Relaxed surfaces of Bi3O2Se3 (I4/mmm)

Miller indices refer to the conventional cell with roughly a = 4.1 Å, c = 45.6 Å. A slab's termination, or an adsorbate's site, needn't be the most stable one. Unless it was free, the lattice is the bulk crystal's, which may come from another functional.

A (001) slab (6 Bi, 4 O and 6 Se atoms), relaxed in r2SCAN+rVV10:
16
Lattice="4.0175 0 0 0 4.0175 0 0 0 33.917" pbc="T T F"
Se 0 0 7.188
Bi 2.009 2.009 7.802
Se 2.009 2.009 10.429
Bi 0 0 11.898
O 2.009 0 13.131
O 0 2.009 13.131
Bi 2.009 2.009 14.368
Se 0 0 15.788
Se 0 0 18.129
Bi 2.009 2.009 19.549
O 2.009 0 20.786
O 0 2.009 20.786
Bi 0 0 22.019
Se 2.009 2.009 23.488
Bi 2.009 2.009 26.116
Se 0 0 26.729

A (001) slab (12 Bi, 8 O and 12 Se atoms), relaxed in r2SCAN+rVV10 with the first 16 atoms held:
32
Lattice="4.0175 0 0 0 4.0175 0 0 0 56.2822" pbc="T T F"
Se 0 0 18.129
Bi 2.009 2.009 19.55
O 2.009 0 20.787
O 0 2.009 20.787
Bi 0 0 22.02
Se 2.009 2.009 23.488
Bi 2.009 2.009 26.126
Se 0 0 26.687
Se 2.009 2.009 29.595
Bi 0 0 30.156
Se 0 0 32.794
Bi 2.009 2.009 34.263
O 2.009 0 35.496
O 0 2.009 35.496
Bi 0 0 36.732
Se 2.009 2.009 38.153
Se 0 0 7.188
Bi 2.009 2.009 7.802
Se 2.009 2.009 10.429
Bi 0 0 11.898
O 2.009 0 13.131
O 0 2.009 13.131
Bi 2.009 2.009 14.368
Se 0 0 15.788
Se 2.009 2.009 40.494
Bi 0 0 41.914
O 2.009 0 43.151
O 0 2.009 43.151
Bi 2.009 2.009 44.384
Se 0 0 45.853
Bi 0 0 48.481
Se 2.009 2.009 49.095
